Relaxed surfaces of CaPt2Sn3 (Pn-3m)

Miller indices refer to the conventional cell with roughly a = 6.5 Å. A slab's termination, or an adsorbate's site, needn't be the most stable one. Unless it was free, the lattice is the bulk crystal's, which may come from another functional.

A (111) slab with O added as an adsorbate (6 Ca, 1 O, 12 Pt and 18 Sn atoms), relaxed in RPBE with the first 20 atoms held:
37
Lattice="9.3891 0 0 4.6945 8.1312 0 0 0 24.6027" pbc="T T F"
Ca 0 0 6.157
Sn 7.07 4.082 6.375
Sn 11.708 4.082 6.375
Sn 9.389 8.099 6.375
Pt 9.389 5.421 7.142
Pt 2.314 1.336 7.357
Pt 7.075 1.336 7.357
Pt 4.695 5.459 7.357
Sn 9.389 2.719 8.135
Sn 7.049 6.772 8.135
Sn 11.729 6.772 8.135
Ca 4.695 2.71 8.178
Ca 9.389 5.421 9.998
Sn 2.328 1.344 10.164
Sn 7.061 1.344 10.164
Sn 4.695 5.443 10.164
Pt 4.695 2.71 11.051
Pt 9.389 2.71 11.051
Pt 7.042 6.776 11.051
Pt 11.736 6.776 11.051
Sn 11.71 4.081 11.844
Sn 4.742 0.036 11.96
Sn 7.035 4.007 11.96
Ca 4.715 8.119 12.1
Sn 7.147 6.715 13.8
Sn 9.362 2.605 13.982
Sn 11.814 6.852 13.982
Ca 4.398 2.882 14.203
Pt 11.263 4.339 14.502
Pt 4.763 0.003 14.713
Pt 7.073 4.005 14.713
Pt 4.732 8.11 15.064
Sn 7.033 1.36 15.691
Sn 2.494 0.455 16.313
Ca 9.042 5.621 16.33
Sn 5.547 5.744 16.313
O 7.306 6.623 17.235

A (111) slab with O added as an adsorbate (6 Ca, 1 O, 12 Pt and 18 Sn atoms), relaxed in RPBE with the first 20 atoms held:
37
Lattice="9.3891 0 0 4.6945 8.1312 0 0 0 24.6027" pbc="T T F"
Ca 0 0 6.157
Sn 7.07 4.082 6.375
Sn 11.708 4.082 6.375
Sn 9.389 8.099 6.375
Pt 9.389 5.421 7.142
Pt 2.314 1.336 7.357
Pt 7.075 1.336 7.357
Pt 4.695 5.459 7.357
Sn 9.389 2.719 8.135
Sn 7.049 6.772 8.135
Sn 11.729 6.772 8.135
Ca 4.695 2.71 8.178
Ca 9.389 5.421 9.998
Sn 2.328 1.344 10.164
Sn 7.061 1.344 10.164
Sn 4.695 5.443 10.164
Pt 4.695 2.71 11.051
Pt 9.389 2.71 11.051
Pt 7.042 6.776 11.051
Pt 11.736 6.776 11.051
Sn 7.038 4.006 11.945
Sn 11.707 4.081 11.896
Sn 9.386 8.128 11.913
Ca 0.044 0.043 12.106
Sn 7.061 6.661 13.857
Sn 11.792 6.911 13.88
Ca 4.356 2.591 14.104
Sn 9.441 2.718 14.07
Pt 11.534 4.399 14.631
Pt 6.935 3.96 14.661
Pt 9.436 7.968 14.688
Pt 4.736 8.128 15.017
Sn 7.049 1.349 15.684
Sn 4.698 5.452 15.688
Ca 8.939 5.44 16.446
Sn 2.522 0.269 16.459
O 7.673 6.735 17.472

A (111) slab (6 Ca, 12 Pt and 18 Sn atoms), relaxed in RPBE with the first 20 atoms held:
36
Lattice="9.3891 0 0 4.6945 8.1312 0 0 0 24.6027" pbc="T T F"
Ca 0 0 6.157
Sn 7.07 4.082 6.375
Sn 11.708 4.082 6.375
Sn 9.389 8.099 6.375
Pt 9.389 5.421 7.142
Pt 2.314 1.336 7.357
Pt 7.075 1.336 7.357
Pt 4.695 5.459 7.357
Sn 9.389 2.719 8.135
Sn 7.049 6.772 8.135
Sn 11.729 6.772 8.135
Ca 4.695 2.71 8.178
Ca 9.389 5.421 9.998
Sn 2.328 1.344 10.164
Sn 7.061 1.344 10.164
Sn 4.695 5.443 10.164
Pt 4.695 2.71 11.051
Pt 9.389 2.71 11.051
Pt 7.042 6.776 11.051
Pt 11.736 6.776 11.051
Sn 7.062 4.077 11.939
Sn 11.714 4.079 11.936
Sn 9.389 8.108 11.939
Ca 4.696 8.13 12.092
Ca 4.696 2.71 13.928
Sn 7.035 6.78 13.949
Sn 9.392 2.694 13.953
Sn 11.752 6.782 13.953
Pt 7.079 4.085 14.746
Pt 11.703 4.085 14.748
Pt 9.39 8.089 14.746
Pt 4.698 8.129 14.957
Sn 2.316 1.329 15.731
Sn 7.075 1.336 15.724
Sn 4.702 5.461 15.731
Ca 9.391 5.42 15.927

A (111) slab with CO added as an adsorbate (1 C, 6 Ca, 1 O, 12 Pt and 18 Sn atoms), relaxed in RPBE with the first 20 atoms held:
38
Lattice="9.3891 0 0 4.6945 8.1312 0 0 0 24.6027" pbc="T T F"
Ca 0 0 6.157
Sn 7.07 4.082 6.375
Sn 11.708 4.082 6.375
Sn 9.389 8.099 6.375
Pt 9.389 5.421 7.142
Pt 2.314 1.336 7.357
Pt 7.075 1.336 7.357
Pt 4.695 5.459 7.357
Sn 9.389 2.719 8.135
Sn 7.049 6.772 8.135
Sn 11.729 6.772 8.135
Ca 4.695 2.71 8.178
Ca 9.389 5.421 9.998
Sn 2.328 1.344 10.164
Sn 7.061 1.344 10.164
Sn 4.695 5.443 10.164
Pt 4.695 2.71 11.051
Pt 9.389 2.71 11.051
Pt 7.042 6.776 11.051
Pt 11.736 6.776 11.051
Sn 11.724 4.054 11.924
Sn 9.372 8.126 11.924
Ca 0.017 0.01 12.072
Sn 7.084 4.09 12.067
Sn 11.735 6.775 13.821
Ca 4.759 2.747 13.962
Sn 9.397 2.694 13.959
Sn 7.032 6.791 13.959
Pt 11.714 4.079 14.706
Pt 9.39 8.105 14.706
Pt 0.026 0.015 14.933
Pt 7.183 4.147 14.967
Sn 2.342 1.352 15.715
Sn 7.045 1.062 15.801
Sn 4.442 5.571 15.801
Ca 9.61 5.548 16.005
C 7.171 4.14 16.873
O 7.159 4.133 18.049
